Relaxed point defects in Sr2CN2F2 (Cmce)

Each is one defect in a periodic cell, named by the atoms that it adds and removes. Nearby atoms may have rearranged, and its site needn't be the most stable one. Unless it was free, the lattice is the bulk crystal's, which may come from another functional.

One interstitial C atom (C13F24N24Sr24, charge +2), loosely relaxed in r2SCAN+rVV10:
85
Lattice="0 0 11.5502 -6.1706 -8.6695 5.7751 6.1706 -8.6695 5.7751" pbc="T T T"
N 0.001 -2.067 2.012
C -0.001 -2.922 2.901
N -0.003 -3.777 3.792
F -3.15 -4.436 4.318
F 3.144 -4.438 4.315
N -0.002 -0.809 4.83
N -0.004 -6.685 4.95
Sr -4.269 -6.181 5.603
Sr 4.269 -6.177 5.601
C -0.001 -5.81 5.816
Sr -1.702 -2.952 5.775
Sr 1.701 -2.951 5.777
N 0.002 -4.928 6.684
F -3.078 -10.143 7.208
F 3.079 -10.141 7.207
F -3.002 -7.329 7.238
F 3 -7.33 7.233
N 0 -2.025 7.729
N 0.002 -7.9 7.856
Sr -1.717 -11.566 8.641
Sr 1.718 -11.566 8.64
Sr -4.476 -8.768 8.639
Sr 4.48 -8.766 8.636
Sr -1.679 -5.788 8.647
C -0.001 -2.888 8.619
C 0.001 -8.779 8.717
Sr 1.678 -5.787 8.651
N -0.002 -3.749 9.499
N 0 -9.663 9.591
F -3.069 -10.166 10.121
F 3.072 -10.163 10.117
F -3.199 -7.215 10.07
F 3.203 -7.215 10.07
F -3.071 -4.359 10.113
F 3.072 -4.36 10.112
N 0 -6.659 10.649
N -0.003 -0.871 10.646
N -0.013 -12.384 11.236
Sr -1.742 -8.543 11.497
Sr 1.745 -8.543 11.495
C 0 -5.785 11.524
Sr -1.638 -2.909 11.551
Sr 1.64 -2.91 11.551
C -0.001 -0.046 11.56
C -0.004 -11.245 11.847
C -0.005 -13.424 12.127
N 0.001 -4.917 12.397
N 0 -16.548 12.474
N 0.01 -10.3 12.547
F -3.033 -10.101 12.948
F -2.961 -13.066 12.971
F 2.959 -13.063 12.97
F 3.036 -10.1 12.95
F -3.111 -7.168 12.968
F 3.11 -7.167 12.967
N -0.001 -13.173 13.469
N 0 -7.73 13.618
C 0.004 -14.217 14.256
Sr -4.51 -8.717 14.338
Sr 4.513 -8.715 14.335
Sr -1.648 -5.779 14.408
Sr 1.643 -5.779 14.405
Sr -1.794 -11.471 14.549
Sr 1.791 -11.472 14.548
C -0.001 -8.617 14.469
N 0.007 -15.077 15.065
N -0.002 -9.54 15.295
F -2.922 -7.442 15.708
F 2.918 -7.445 15.708
F -3.169 -10.131 15.916
F 3.168 -10.13 15.913
N -0.001 -12.464 16.421
C 0 -17.261 17.236
C 0 -11.602 17.308
Sr -1.624 -8.757 17.329
Sr 1.617 -8.76 17.328
Sr -1.697 -14.392 17.37
Sr 1.699 -14.394 17.37
N 0.001 -16.372 18.096
N 0.001 -10.743 18.191
F -3.104 -12.976 18.77
F 3.104 -12.973 18.767
N 0.002 -13.506 19.455
C -0.001 -14.442 20.26
N -0.003 -15.385 21.058

One interstitial C atom (C13F24N24Sr24, charge +1, atomic moments summing to 0.6 μB), loosely relaxed in r2SCAN+rVV10:
85
Lattice="0 0 11.5502 -6.1706 -8.6695 5.7751 6.1706 -8.6695 5.7751" pbc="T T T"
N 0.001 -2.061 2.013
C -0.001 -2.921 2.897
N -0.003 -3.781 3.783
F -3.118 -4.437 4.318
F 3.113 -4.433 4.314
N -0.002 -0.833 4.841
N -0.003 -6.674 4.95
Sr -4.251 -6.158 5.637
Sr 4.26 -6.139 5.639
C 0 -5.799 5.816
Sr -1.692 -2.951 5.774
Sr 1.689 -2.951 5.773
N 0.003 -4.917 6.683
F -3.081 -10.142 7.228
F 3.08 -10.143 7.23
F -2.99 -7.335 7.265
F 2.994 -7.327 7.256
N 0 -2.03 7.739
N 0.004 -7.866 7.839
Sr 4.488 -8.729 8.647
C 0 -2.893 8.626
Sr -1.7 -11.578 8.683
Sr 1.699 -11.579 8.685
Sr -4.489 -8.734 8.651
C 0.002 -8.743 8.702
Sr -1.668 -5.787 8.662
Sr 1.671 -5.79 8.663
N -0.001 -3.754 9.507
N -0.001 -9.625 9.574
F -3.085 -10.156 10.122
F 3.087 -10.157 10.118
F -3.162 -7.227 10.083
F 3.161 -7.228 10.088
F -3.072 -4.357 10.104
F 3.072 -4.356 10.102
N -0.002 -0.889 10.643
N -0.001 -6.659 10.662
N -0.019 -12.302 11.145
Sr -1.716 -8.576 11.529
Sr 1.714 -8.582 11.528
C 0 -5.781 11.531
Sr -1.651 -2.905 11.554
Sr 1.65 -2.907 11.556
C 0 -0.059 11.554
C -0.015 -11.226 11.806
C 0.013 -13.45 12.015
N 0.002 -4.906 12.398
N 0.002 -16.562 12.466
N -0.002 -10.307 12.575
F -3.075 -10.101 12.943
F 3.073 -10.104 12.947
F -3.028 -13.059 12.979
F 3.028 -13.063 12.978
F -3.123 -7.17 12.964
F 3.118 -7.171 12.961
N -0.007 -13.22 13.442
N 0.001 -7.718 13.636
C -0.004 -14.212 14.248
Sr -4.509 -8.725 14.353
Sr 4.506 -8.721 14.352
Sr -1.654 -5.777 14.396
Sr 1.653 -5.781 14.4
Sr -1.757 -11.488 14.484
Sr 1.754 -11.494 14.484
C 0 -8.606 14.487
N -0.001 -15.079 15.084
N 0 -9.52 15.321
F -2.912 -7.444 15.701
F 2.921 -7.437 15.714
F -3.149 -10.153 15.905
F 3.148 -10.155 15.899
N -0.002 -12.437 16.436
C 0 -17.283 17.245
Sr -1.685 -14.397 17.332
Sr 1.685 -14.398 17.33
C 0.001 -11.584 17.329
Sr -1.626 -8.766 17.331
Sr 1.631 -8.765 17.328
N 0.001 -16.393 18.104
N 0.002 -10.733 18.22
F -3.088 -12.975 18.768
F 3.087 -12.971 18.766
N 0.001 -13.525 19.445
C 0.001 -14.466 20.247
N 0 -15.416 21.034

F in place of one N atom (C12F25N23Sr24, charge +2), relaxed in r2SCAN+rVV10:
84
Lattice="0 0 11.5502 -6.1706 -8.6695 5.7751 6.1706 -8.6695 5.7751" pbc="T T T"
N 0.002 -1.836 1.91
C 0.001 -2.729 2.782
N -0.001 -3.61 3.638
F -3.009 -4.296 4.302
F 3.011 -4.296 4.3
N -0.002 -6.6 4.887
N 0 -0.885 4.943
Sr -1.691 -8.663 5.773
Sr 1.691 -8.664 5.772
C 0 -5.729 5.762
Sr -1.657 -2.86 5.81
Sr 1.658 -2.861 5.81
N 0.002 -4.861 6.642
F -3.101 -10.097 7.231
F 3.101 -10.098 7.232
F -3.277 -7.221 7.202
F 3.281 -7.221 7.198
N 0.003 -7.794 7.755
N 0.002 -1.944 7.858
C 0.001 -8.659 8.641
Sr -1.684 -5.794 8.642
Sr 1.686 -5.796 8.643
Sr -1.655 -11.553 8.659
Sr 1.656 -11.554 8.66
C 0.001 -2.842 8.707
Sr -4.391 -8.751 8.832
Sr 4.393 -8.75 8.829
N -0.001 -9.522 9.522
N 0 -3.717 9.576
F -3.049 -7.253 10.131
F 3.051 -7.254 10.132
F -3.106 -4.392 10.095
F 3.106 -4.391 10.094
F -3.027 -10.174 10.174
F 3.029 -10.173 10.172
N -0.001 -12.396 10.661
N -0.001 -6.631 10.663
N -0.016 -0.908 10.65
Sr -1.771 -14.266 11.483
Sr 1.772 -14.266 11.483
C 0 -5.77 11.543
C 0.004 -0.083 11.466
C 0 -11.549 11.563
Sr -1.635 -8.663 11.569
Sr 1.636 -8.665 11.568
Sr -1.744 -3.015 11.584
Sr 1.743 -3.017 11.585
F 0.023 -16.526 12.36
N 0.001 -4.904 12.427
N 0.001 -10.71 12.464
F -3.111 -12.941 13.014
F 3.112 -12.94 13.012
F -3.059 -10.075 12.996
F 3.059 -10.077 12.997
F -3.057 -7.173 12.967
F 3.056 -7.172 12.965
N 0.001 -13.714 13.439
N 0.002 -7.806 13.586
C 0 -14.583 14.316
Sr -4.422 -8.616 14.333
Sr 4.421 -8.615 14.333
Sr -1.655 -5.768 14.424
Sr 1.654 -5.769 14.425
Sr -1.688 -11.542 14.464
Sr 1.687 -11.544 14.465
C -0.001 -8.672 14.464
N 0 -15.469 15.178
N -0.003 -9.54 15.345
F -3.195 -10.125 15.898
F 3.19 -10.125 15.895
F -3.1 -7.221 15.876
F 3.099 -7.221 15.878
N -0.001 -12.5 16.438
C 0 -17.333 17.345
Sr -1.668 -14.469 17.311
Sr 1.67 -14.47 17.311
C 0 -11.626 17.316
N 0.001 -16.44 18.196
N 0.002 -10.753 18.188
F -3.027 -13.012 18.778
F 3.027 -13.01 18.777
N 0.002 -13.713 19.475
C 0.001 -14.557 20.367
N -0.001 -15.418 21.271

F in place of one Sr atom (C12F25N24Sr23, charge -1), loosely relaxed in r2SCAN+rVV10:
84
Lattice="0 0 11.5502 -6.1706 -8.6695 5.7751 6.1706 -8.6695 5.7751" pbc="T T T"
N -0.078 -2.01 1.995
C -0.025 -2.859 2.886
N 0.031 -3.711 3.777
F -3.048 -4.315 4.389
N 0.196 -6.534 4.782
N 0.025 -0.867 4.911
C 0.085 -5.743 5.715
Sr -1.638 -2.876 5.817
Sr 1.689 -2.878 5.76
Sr 1.481 -8.63 5.883
N -0.012 -4.92 6.636
F 3.091 -10.04 7.234
F 3.079 -7.173 7.224
F 3.062 -4.316 7.203
F -3.191 -10.217 7.284
F -3.264 -7.054 7.377
N -0.013 -2.036 7.802
N 0.157 -7.732 7.933
Sr -1.62 -11.478 8.569
Sr -4.453 -8.69 8.606
Sr 4.513 -8.651 8.637
Sr -1.661 -5.845 8.612
Sr 1.725 -11.563 8.707
C 0.087 -8.654 8.735
Sr 1.67 -5.765 8.681
C -0.016 -2.908 8.676
N -0.025 -3.781 9.548
N 0.026 -9.572 9.567
F -3.01 -12.988 10.087
F -3.063 -10.159 10.093
F 3.144 -10.132 10.12
F -3.078 -7.282 10.132
F 3.113 -7.264 10.109
F -3.065 -4.406 10.112
F 3.098 -4.445 10.138
N 0.034 -12.398 10.737
N -0.098 -0.877 10.677
N 0.023 -6.684 10.75
Sr -1.681 -14.467 11.547
Sr -1.681 -8.708 11.479
Sr 1.729 -8.702 11.489
Sr -1.717 -2.865 11.548
Sr 1.696 -14.492 11.553
C 0.031 -11.534 11.613
C -6.145 -8.671 11.563
C 0.013 -5.801 11.611
Sr 1.683 -2.874 11.556
N -0.04 -16.471 12.418
N 0.027 -10.658 12.491
N 0.008 -4.93 12.484
F -3.059 -10.077 12.933
F 3.107 -12.952 12.999
F 3.059 -10.092 13.015
F -2.967 -7.2 12.976
F 3.064 -7.214 12.992
F -3.058 -4.311 13.026
N -0.032 -13.6 13.566
N 0.054 -7.793 13.559
C -0.007 -14.465 14.446
Sr 1.689 -11.662 14.44
C -0.082 -8.579 14.44
Sr 1.762 -5.696 14.447
Sr -1.741 -11.628 14.451
Sr -4.47 -8.662 14.454
Sr 4.465 -8.695 14.481
Sr -1.679 -5.733 14.535
N 0.014 -15.328 15.326
N -0.117 -9.563 15.266
F -3.358 -10.378 15.632
F -3.218 -7.102 15.746
F 2.955 -10.149 15.893
F 3.051 -7.281 15.9
N -0.01 -12.434 16.411
F -0.988 -9.17 16.375
Sr -1.63 -14.474 17.332
Sr 1.717 -14.474 17.348
C 0.135 -11.625 17.343
C 6.101 -8.674 17.322
N 0.025 -16.473 18.217
N 0.285 -10.839 18.267
F -3.017 -12.998 18.742
N 0.041 -13.605 19.35
C -0.035 -14.466 20.23
N -0.107 -15.328 21.108

F in place of one Sr atom (C12F25N24Sr23, charge -3), relaxed in r2SCAN+rVV10:
84
Lattice="0 0 11.5502 -6.1706 -8.6695 5.7751 6.1706 -8.6695 5.7751" pbc="T T T"
N -0.181 -1.97 1.994
C -0.067 -2.821 2.877
N 0.053 -3.67 3.76
F -3.009 -4.319 4.363
N 0.212 -6.364 4.772
N 0.011 -0.867 4.896
C 0.125 -5.62 5.733
Sr 0.901 -8.664 5.78
F -1.365 -8.633 5.826
Sr -1.621 -2.864 5.773
Sr 1.715 -2.861 5.769
N 0.045 -4.831 6.689
F 3.001 -10.057 7.209
F -3.022 -4.277 7.167
F 3.092 -7.075 7.264
F -3.354 -10.309 7.419
F -3.434 -6.942 7.499
N -0.028 -2.002 7.797
N 0.269 -7.649 8.073
Sr -1.639 -11.469 8.574
Sr -4.513 -8.678 8.648
Sr 4.408 -8.629 8.578
Sr -1.641 -5.878 8.572
Sr 1.732 -11.591 8.695
Sr 1.721 -5.676 8.684
C -0.027 -2.872 8.673
C 0.145 -8.617 8.803
N -0.029 -3.742 9.545
N 0.031 -9.579 9.579
F -3.044 -12.986 10.069
F -3.044 -10.131 10.137
F 3.116 -10.119 10.112
F 3.083 -7.24 10.139
F -3.033 -4.451 10.092
F -3.068 -7.308 10.151
N 0.018 -12.485 10.636
N -0.012 -6.614 10.737
N -0.076 -0.88 10.682
Sr -1.737 -14.475 11.528
Sr 1.675 -14.472 11.535
C 0.005 -11.604 11.499
C -6.157 -8.67 11.547
Sr -1.632 -8.674 11.546
Sr 1.674 -8.671 11.544
C 0.001 -5.734 11.597
Sr -1.739 -2.861 11.561
Sr 1.676 -2.864 11.555
N -0.074 -16.46 12.407
N -0.002 -10.726 12.361
N 0.021 -4.852 12.459
F -3.073 -10.035 12.945
F -3.04 -12.888 12.997
F 3.082 -10.093 12.961
F -3.04 -7.209 12.956
F 3.116 -7.218 12.977
F -3.043 -4.35 13.018
N -0.031 -13.598 13.545
N 0.035 -7.764 13.52
C 0.131 -8.723 14.303
C -0.03 -14.467 14.418
Sr 1.714 -11.662 14.408
Sr -4.51 -8.661 14.45
Sr 1.737 -5.746 14.399
Sr -1.643 -11.476 14.511
Sr 4.413 -8.703 14.515
Sr -1.638 -5.862 14.517
N 0.236 -9.688 15.04
N -0.031 -15.337 15.293
F -3.409 -10.381 15.611
F -3.346 -7.032 15.674
F 3.089 -10.259 15.822
F -3.022 -13.057 15.927
F 3.002 -7.284 15.884
N 0.046 -12.511 16.402
Sr -1.614 -14.472 17.32
Sr 1.716 -14.479 17.318
C 6.096 -8.67 17.32
C 0.125 -11.719 17.356
N 0.017 -16.473 18.198
N 0.211 -10.971 18.314
F -3.009 -13.02 18.728
N 0.058 -13.666 19.332
C -0.062 -14.516 20.215
N -0.178 -15.367 21.097

F in place of one Sr atom (C12F25N24Sr23, charge -2, atomic moments summing to 0.8 μB), loosely relaxed in r2SCAN+rVV10:
84
Lattice="0 0 11.5502 -6.1706 -8.6695 5.7751 6.1706 -8.6695 5.7751" pbc="T T T"
N -0.172 -1.989 2.016
C -0.061 -2.842 2.897
N 0.054 -3.69 3.785
F -3.027 -4.316 4.352
N 0.142 -6.423 4.805
N 0.002 -0.86 4.89
F -1.158 -8.661 5.78
Sr 1.182 -8.666 5.776
C 0.076 -5.663 5.76
Sr -1.655 -2.854 5.765
Sr 1.724 -2.849 5.769
N 0.025 -4.854 6.694
F 2.977 -10.042 7.193
F 3.064 -7.117 7.229
F -3.014 -4.294 7.178
F -3.314 -10.273 7.389
F -3.379 -6.993 7.462
N -0.019 -2.014 7.783
N 0.279 -7.654 8.039
Sr -1.657 -11.476 8.606
Sr -4.508 -8.684 8.65
Sr 4.403 -8.638 8.593
Sr -1.642 -5.887 8.611
Sr 1.713 -11.571 8.703
Sr 1.723 -5.702 8.698
C -0.022 -2.88 8.664
C 0.141 -8.615 8.776
N -0.027 -3.748 9.538
N 0.018 -9.571 9.562
F -3.07 -12.996 10.076
F -3.054 -10.128 10.136
F 3.104 -10.117 10.109
F -3.072 -7.309 10.149
F 3.086 -7.241 10.132
F -3.051 -4.442 10.095
N 0.003 -12.483 10.634
N -0.013 -6.617 10.737
N -0.077 -0.878 10.683
Sr -1.737 -14.46 11.53
Sr 1.682 -14.464 11.533
C -0.006 -11.6 11.497
C -6.166 -8.668 11.546
Sr -1.634 -8.673 11.546
Sr 1.673 -8.673 11.545
C -0.005 -5.738 11.598
Sr -1.736 -2.872 11.564
Sr 1.674 -2.87 11.561
N -0.074 -16.459 12.411
N -0.008 -10.721 12.358
N 0.009 -4.855 12.46
F -3.074 -10.03 12.946
F -3.054 -12.897 13.001
F 3.084 -10.094 12.962
F -3.051 -7.209 12.956
F 3.105 -7.215 12.983
F -3.068 -4.343 13.013
N 0.022 -7.767 13.533
N -0.028 -13.59 13.554
C 0.138 -8.722 14.32
C -0.025 -14.458 14.428
Sr 1.725 -11.638 14.392
Sr -4.508 -8.652 14.448
Sr 1.71 -5.768 14.399
Sr -1.64 -11.454 14.477
Sr 4.405 -8.702 14.499
Sr -1.658 -5.854 14.493
N 0.269 -9.683 15.059
N -0.023 -15.324 15.308
F -3.373 -10.345 15.638
F -3.311 -7.063 15.703
F -3.01 -13.043 15.921
F 3.061 -10.219 15.866
F 2.978 -7.294 15.901
N 0.024 -12.485 16.401
Sr -1.642 -14.485 17.328
Sr 1.72 -14.49 17.322
C 0.075 -11.676 17.334
C 6.096 -8.669 17.322
N 0.007 -16.476 18.203
N 0.14 -10.914 18.289
F -3.027 -13.023 18.743
N 0.055 -13.646 19.311
C -0.061 -14.495 20.198
N -0.174 -15.348 21.079

F in place of one C atom (C11F25N24Sr24, charge +1), loosely relaxed in r2SCAN+rVV10:
84
Lattice="0 0 11.5502 -6.1706 -8.6695 5.7751 6.1706 -8.6695 5.7751" pbc="T T T"
N -0.002 -1.974 1.978
C 0.008 -2.849 2.852
N 0.01 -3.72 3.726
F -3.059 -4.352 4.321
F 3.073 -4.349 4.323
N 0.005 -6.602 4.926
N 0.005 -0.887 4.918
F 5.552 -8.668 5.778
C 0.008 -5.735 5.802
Sr -1.681 -2.881 5.765
Sr 1.701 -2.88 5.771
N 0.01 -4.863 6.681
F -3.04 -10.097 7.233
F 3.054 -10.093 7.232
F -3.064 -7.197 7.22
F 3.063 -7.2 7.215
N 0.003 -7.804 7.785
N 0.027 -1.957 7.85
Sr -1.654 -11.577 8.673
Sr 1.676 -11.573 8.666
Sr -4.449 -8.706 8.661
C 0.005 -8.674 8.661
Sr 4.462 -8.694 8.666
Sr -1.684 -5.789 8.662
Sr 1.7 -5.786 8.666
C 0.025 -2.831 8.72
N 0.007 -9.543 9.539
N 0.026 -3.706 9.589
F -3.058 -10.155 10.114
F 3.072 -10.155 10.115
F -3.078 -7.262 10.106
F 3.098 -7.257 10.11
F -3.077 -4.371 10.102
F 3.099 -4.369 10.109
N -0.031 -1.054 10.496
N 0.005 -12.44 10.687
N 0.006 -6.631 10.658
Sr 1.725 -14.457 11.515
Sr -1.713 -14.448 11.529
C 0.009 -5.765 11.538
C 0.008 -11.572 11.563
C -6.163 -8.67 11.551
Sr -1.671 -8.668 11.554
Sr 1.688 -8.668 11.555
Sr -1.717 -2.886 11.568
Sr 1.728 -2.884 11.58
N 0.011 -10.707 12.443
N 0.011 -4.897 12.413
N -0.029 -16.321 12.563
F -3.077 -12.97 12.999
F 3.096 -12.972 12.99
F -3.078 -10.078 12.993
F 3.099 -10.084 12.989
F -3.058 -7.181 12.985
F 3.073 -7.181 12.982
N 0.025 -13.634 13.509
N 0.009 -7.793 13.563
C 0.024 -14.507 14.38
Sr -1.686 -11.547 14.44
Sr 1.702 -11.548 14.436
C 0.004 -8.662 14.44
Sr -4.439 -8.631 14.442
Sr 4.454 -8.643 14.435
Sr -1.657 -5.764 14.426
Sr 1.68 -5.77 14.432
N 0.024 -15.381 15.251
N -0.001 -9.532 15.315
F -3.061 -10.143 15.884
F 3.057 -10.136 15.886
F -3.037 -7.238 15.87
F 3.056 -7.24 15.872
N 0.009 -12.472 16.42
Sr -1.68 -14.456 17.337
Sr 1.702 -14.457 17.333
C 0.008 -11.601 17.3
Sr -1.668 -8.67 17.322
Sr 1.677 -8.668 17.322
N 0.01 -16.453 18.185
N 0.006 -10.733 18.175
F -3.058 -12.984 18.781
F 3.075 -12.986 18.776
N 0.011 -13.619 19.374
C 0.009 -14.49 20.249
N 0.001 -15.365 21.123

F in place of one C atom (C11F25N24Sr24, charge -1), loosely relaxed in r2SCAN+rVV10:
84
Lattice="0 0 11.5502 -6.1706 -8.6695 5.7751 6.1706 -8.6695 5.7751" pbc="T T T"
N 0.018 -2.015 2.011
C 0.013 -2.885 2.883
N 0.008 -3.759 3.758
F -3.077 -4.371 4.328
F 3.095 -4.373 4.324
N -0.005 -6.655 4.891
N 0.007 -0.866 4.896
Sr -1.666 -8.667 5.774
Sr 1.661 -8.666 5.777
F 5.444 -8.654 5.788
C 0.004 -5.786 5.766
Sr -1.664 -2.884 5.766
Sr 1.696 -2.892 5.769
N 0.013 -4.916 6.641
F -3.053 -10.083 7.227
F 3.049 -10.088 7.233
F -3.026 -7.183 7.22
F 3.015 -7.196 7.207
N 0.035 -2.061 7.746
N -0.003 -7.798 7.796
Sr -4.509 -8.655 8.618
Sr 4.526 -8.644 8.594
C 0.031 -2.917 8.636
Sr -1.667 -11.566 8.674
Sr 1.684 -11.564 8.674
C 0.002 -8.669 8.668
Sr -1.661 -5.771 8.671
Sr 1.686 -5.776 8.672
N 0.008 -9.54 9.542
N 0.032 -3.799 9.502
F -3.07 -10.15 10.109
F 3.087 -10.153 10.112
F -3.071 -7.252 10.101
F 3.106 -7.255 10.097
F -3.072 -4.355 10.106
F 3.104 -4.366 10.108
N -0.033 -1.089 10.46
N 0.004 -12.434 10.68
N 0.012 -6.655 10.68
C 0.01 -11.56 11.55
C -6.162 -8.669 11.55
Sr -1.674 -8.669 11.549
Sr 1.701 -8.668 11.546
Sr -1.645 -2.816 11.528
Sr 1.662 -2.838 11.538
Sr -1.649 -14.524 11.573
Sr 1.666 -14.502 11.56
C 0.01 -5.779 11.55
N 0.016 -10.683 12.42
N 0.008 -4.906 12.42
N -0.028 -16.262 12.628
F -3.07 -12.983 12.994
F 3.102 -12.972 12.992
F -3.07 -10.085 12.997
F 3.104 -10.083 13.003
F -3.068 -7.188 12.993
F 3.086 -7.185 12.989
N 0.034 -13.538 13.598
N 0.011 -7.799 13.558
Sr -1.667 -11.567 14.429
Sr 1.685 -11.562 14.427
C 0.003 -8.67 14.432
Sr -1.666 -5.77 14.429
Sr 1.68 -5.771 14.43
C 0.032 -14.419 14.464
Sr -4.508 -8.688 14.482
Sr 4.528 -8.697 14.505
N -0.006 -9.541 15.305
N 0.035 -15.277 15.352
F -3.024 -10.154 15.883
F 3.009 -10.142 15.892
F -3.056 -7.256 15.871
F 3.049 -7.252 15.865
N 0.01 -12.422 16.46
Sr -1.666 -14.456 17.332
Sr 1.695 -14.45 17.332
C 0.005 -11.552 17.334
N 0.011 -16.471 18.203
N -0.001 -10.683 18.21
F -3.073 -12.968 18.773
F 3.093 -12.966 18.774
N 0.01 -13.579 19.342
C 0.012 -14.453 20.216
N 0.015 -15.323 21.089

F in place of one C atom (C11F25N24Sr24, charge -3, atomic moments summing to 1.3 μB), loosely relaxed in r2SCAN+rVV10:
84
Lattice="0 0 11.5502 -6.1706 -8.6695 5.7751 6.1706 -8.6695 5.7751" pbc="T T T"
N 0.026 -2.02 1.958
C 0.021 -2.871 2.849
N 0.02 -3.729 3.738
F 3.103 -4.375 4.324
F -3.032 -4.383 4.353
N -0.021 -6.686 4.838
N 0.035 -0.852 4.872
C 0.008 -5.818 5.714
Sr -1.616 -8.675 5.782
Sr 1.781 -8.672 5.783
Sr 1.692 -2.902 5.817
Sr -1.607 -2.849 5.843
N 0.037 -4.95 6.585
F -3.038 -10.082 7.236
F -2.886 -7.153 7.228
F 2.934 -7.093 7.278
F 2.924 -10.17 7.362
N 0.065 -2.138 7.746
N 0.035 -7.795 7.81
Sr 4.56 -8.616 8.392
Sr -4.475 -8.597 8.603
Sr -1.674 -11.575 8.69
C 0.03 -8.667 8.675
Sr -1.603 -5.657 8.699
Sr 1.657 -5.67 8.7
Sr 1.677 -11.614 8.751
C 0.062 -2.509 9.052
N 0.04 -3.796 9.467
N 0.021 -9.543 9.55
N 0.075 -1.52 9.984
F -3.044 -10.152 10.139
F 3.111 -10.166 10.148
F -3.028 -7.213 10.114
F 3.138 -7.244 10.076
N -0.004 -12.484 10.693
N 0.042 -6.65 10.697
C 0.004 -11.593 11.544
C -6.13 -8.667 11.537
Sr -1.628 -8.654 11.527
Sr 1.743 -8.658 11.526
Sr 1.683 -2.855 11.497
Sr -1.691 -2.679 11.503
Sr -1.609 -14.724 11.583
Sr 1.69 -14.553 11.608
C 0.021 -5.767 11.561
N 0.016 -10.693 12.39
N 0.003 -4.902 12.436
N 0.184 -16.196 12.705
F -3.027 -12.97 12.995
F 3.099 -12.966 12.989
F -3.006 -10.07 12.985
F 3.077 -10.068 13.014
F -3.039 -7.181 12.974
F 3.101 -7.178 12.971
N 0.027 -7.809 13.537
N -0.009 -13.507 13.648
Sr -1.649 -11.562 14.436
Sr 1.64 -11.601 14.377
Sr -4.478 -8.721 14.431
C 0.004 -8.678 14.414
Sr -1.658 -5.765 14.431
Sr 1.669 -5.724 14.389
C 0.027 -14.384 14.515
Sr 4.47 -8.731 14.636
N -0.02 -9.548 15.285
N 0.064 -15.223 15.418
F 2.879 -10.246 15.808
F 2.929 -7.163 15.763
F -3.009 -13.027 15.9
F 3.07 -13.01 15.888
F -2.988 -10.141 15.899
F -3.038 -7.275 15.856
N 0.019 -12.409 16.49
Sr -1.629 -14.485 17.332
Sr 1.716 -14.423 17.334
F 4.267 -8.73 17.278
C 0 -11.544 17.366
N 0.049 -16.473 18.195
N -0.021 -10.682 18.247
F -3.046 -12.968 18.754
F 3.106 -12.961 18.788
N 0.024 -13.607 19.369
C 0.022 -14.502 20.222
N 0.024 -15.391 21.073

F in place of one C atom (C11F25N24Sr24, charge -5), loosely relaxed in r2SCAN+rVV10:
84
Lattice="0 0 11.5502 -6.1706 -8.6695 5.7751 6.1706 -8.6695 5.7751" pbc="T T T"
N -0.024 -1.989 1.987
C -0.022 -2.858 2.862
N -0.022 -3.733 3.734
F -3.096 -4.375 4.329
F 3.041 -4.388 4.367
N 0.018 -6.71 4.818
N -0.054 -0.903 4.926
C 0.005 -5.844 5.698
Sr -1.817 -8.676 5.779
Sr -1.65 -2.885 5.877
Sr 1.566 -2.828 5.914
N -0.007 -4.982 6.571
F 3.066 -10.063 7.241
F 2.922 -7.165 7.214
F -3.076 -4.324 7.208
F 3.014 -4.298 7.223
F -2.899 -7.082 7.283
F -2.937 -10.17 7.369
N -0.014 -7.787 7.805
N -0.07 -2.111 7.75
Sr -4.557 -8.564 8.458
Sr -1.686 -11.623 8.729
Sr 1.694 -11.574 8.671
C -0.02 -8.652 8.678
Sr 4.512 -8.538 8.697
Sr -1.607 -5.643 8.713
Sr 1.58 -5.639 8.71
C -0.07 -2.517 9.065
N -0.025 -3.824 9.518
N -0.022 -9.521 9.556
N -0.109 -1.512 10.048
F 3.046 -10.155 10.149
F -3.05 -7.278 10.064
F 2.948 -7.239 10.116
F 3.095 -4.368 10.125
F -3.107 -10.188 10.175
N 0.012 -12.413 10.613
N -0.041 -6.668 10.731
Sr -1.645 -2.895 11.436
C -0.011 -11.569 11.51
Sr 1.617 -2.703 11.465
Sr 1.615 -14.655 11.645
Sr -1.741 -8.679 11.557
Sr 1.623 -8.681 11.554
C 6.126 -8.682 11.556
C -0.012 -5.794 11.601
Sr -1.652 -14.47 11.674
N -0.038 -10.694 12.38
N 0.014 -4.952 12.499
F -3.107 -7.177 12.941
F -3.05 -10.086 13.044
F 2.949 -10.122 12.995
F 3.047 -7.206 12.958
N -0.116 -15.849 13.058
N -0.017 -13.539 13.594
N -0.021 -7.843 13.554
C -0.071 -14.846 14.042
Sr -1.609 -11.717 14.397
Sr 1.586 -11.72 14.403
Sr 4.515 -8.824 14.413
C -0.015 -8.713 14.432
Sr 1.69 -5.789 14.436
Sr -1.686 -5.74 14.381
Sr -4.555 -8.799 14.649
N -0.006 -9.577 15.305
N -0.069 -15.256 15.358
F -2.946 -7.188 15.742
F -2.893 -10.277 15.828
F 3.013 -13.064 15.892
F 2.93 -10.196 15.895
F 3.064 -7.298 15.869
N -0.023 -12.383 16.539
Sr -1.652 -14.478 17.232
Sr 1.57 -14.537 17.2
F -4.306 -8.684 17.333
Sr 1.631 -8.681 17.329
C 0.002 -11.519 17.41
N -0.039 -16.461 18.185
N 0.028 -10.653 18.289
F 3.043 -12.973 18.741
F -3.094 -12.987 18.784
N -0.018 -13.628 19.375
C -0.024 -14.504 20.247
N -0.033 -15.372 21.122
